Relaxed structures: Sb(0001) on La2O3(0001) (A-type sesquioxide structure)

The metal film is strained to fit the substrate, and the learned potential PET-MAD placed it. DFT then relaxed the substrate's upper half and the film's two nearest planes, with the rest of the film rigid.

The substrate's slab alone (36 La and 54 O atoms), relaxed in r2SCAN+rVV10:
90
Lattice="11.786 0 0 -5.893 10.207 0 0 0 33.3375" pbc="T T F"
O 0.006 2.272 5.5
O 3.934 2.272 5.5
O 7.863 2.272 5.5
O -1.959 5.675 5.5
O 1.97 5.675 5.5
O 5.899 5.675 5.5
O -3.923 9.077 5.5
O 0.006 9.077 5.5
O 3.934 9.077 5.5
La 1.982 1.147 6.103
La 5.91 1.147 6.103
La 9.839 1.147 6.103
La 0.017 4.549 6.103
La 3.946 4.549 6.103
La 7.875 4.549 6.103
La -1.947 7.951 6.103
La 1.982 7.951 6.103
La 5.91 7.951 6.103
O 1.945 3.388 7.606
O 5.874 3.388 7.606
O 9.803 3.388 7.606
O -0.019 6.79 7.606
O 3.91 6.79 7.606
O 7.838 6.79 7.606
O -1.983 10.193 7.606
O 1.945 10.193 7.606
O 5.874 10.193 7.606
La 0.004 2.271 9.084
La 3.933 2.271 9.084
La 7.861 2.271 9.084
La -1.96 5.673 9.084
La 1.968 5.673 9.084
La 5.897 5.673 9.084
La -3.925 9.076 9.084
La 0.004 9.076 9.084
La 3.933 9.076 9.084
O 1.964 1.134 9.743
O 5.893 1.134 9.743
O 9.822 1.134 9.743
O 0 4.536 9.743
O 3.929 4.536 9.743
O 7.857 4.536 9.743
O -1.964 7.939 9.743
O 1.964 7.939 9.743
O 5.893 7.939 9.743
O 0 2.268 11.527
O 3.929 2.268 11.527
O 7.857 2.268 11.527
O -1.964 5.671 11.527
O 1.964 5.671 11.527
O 5.893 5.671 11.527
O -3.929 9.073 11.527
O 0 9.073 11.527
O 3.929 9.073 11.527
La 1.965 1.132 12.184
La 5.894 1.132 12.184
La 9.822 1.132 12.184
La 0.001 4.534 12.184
La 3.929 4.534 12.184
La 7.858 4.534 12.184
La -1.963 7.937 12.184
La 1.965 7.937 12.184
La 5.894 7.937 12.184
O -0.005 0.007 13.665
O 3.924 0.007 13.665
O 7.852 0.007 13.665
O -1.969 3.409 13.665
O 1.959 3.409 13.665
O 5.888 3.409 13.665
O -3.934 6.812 13.665
O -0.005 6.812 13.665
O 3.924 6.812 13.665
La -0.002 2.256 15.169
La 3.927 2.256 15.169
La 7.856 2.256 15.169
La -1.966 5.658 15.169
La 1.963 5.658 15.169
La 5.891 5.658 15.169
La -3.93 9.061 15.169
La -0.002 9.061 15.169
La 3.927 9.061 15.169
O 1.961 1.128 15.773
O 5.89 1.128 15.773
O 9.818 1.128 15.773
O -0.003 4.53 15.773
O 3.925 4.53 15.773
O 7.854 4.53 15.773
O -1.968 7.933 15.773
O 1.961 7.933 15.773
O 5.89 7.933 15.773

The strained film alone (42 Sb atoms), relaxed in r2SCAN+rVV10:
42
Lattice="11.786 0 0 -5.893 10.207 0 0 0 33.3375" pbc="T T F"
Sb 5.051 0.085 18.047
Sb 9.26 1.543 18.047
Sb 1.684 3.001 18.047
Sb 5.893 4.459 18.047
Sb -1.684 5.917 18.047
Sb 2.525 7.376 18.047
Sb -5.051 8.834 18.047
Sb 0 1.057 19.513
Sb 4.209 2.515 19.513
Sb 8.419 3.973 19.513
Sb 0.842 5.432 19.513
Sb 5.051 6.89 19.513
Sb -2.525 8.348 19.513
Sb 1.684 9.806 19.513
Sb 2.523 0.568 21.747
Sb 6.732 2.026 21.747
Sb -0.845 3.484 21.747
Sb 3.365 4.942 21.747
Sb 7.574 6.4 21.747
Sb -0.003 7.858 21.747
Sb 4.206 9.316 21.747
Sb 5.048 0.082 23.257
Sb 9.257 1.54 23.257
Sb 1.681 2.998 23.257
Sb 5.89 4.456 23.257
Sb -1.687 5.914 23.257
Sb 2.523 7.372 23.257
Sb -5.054 8.83 23.257
Sb -0.003 1.054 25.528
Sb 4.206 2.512 25.528
Sb 8.416 3.97 25.528
Sb 0.839 5.428 25.528
Sb 5.048 6.886 25.528
Sb -2.528 8.344 25.528
Sb 1.681 9.803 25.528
Sb 2.523 0.568 27.039
Sb 6.732 2.026 27.039
Sb -0.845 3.484 27.039
Sb 3.365 4.942 27.039
Sb 7.574 6.4 27.039
Sb -0.003 7.858 27.039
Sb 4.206 9.316 27.039
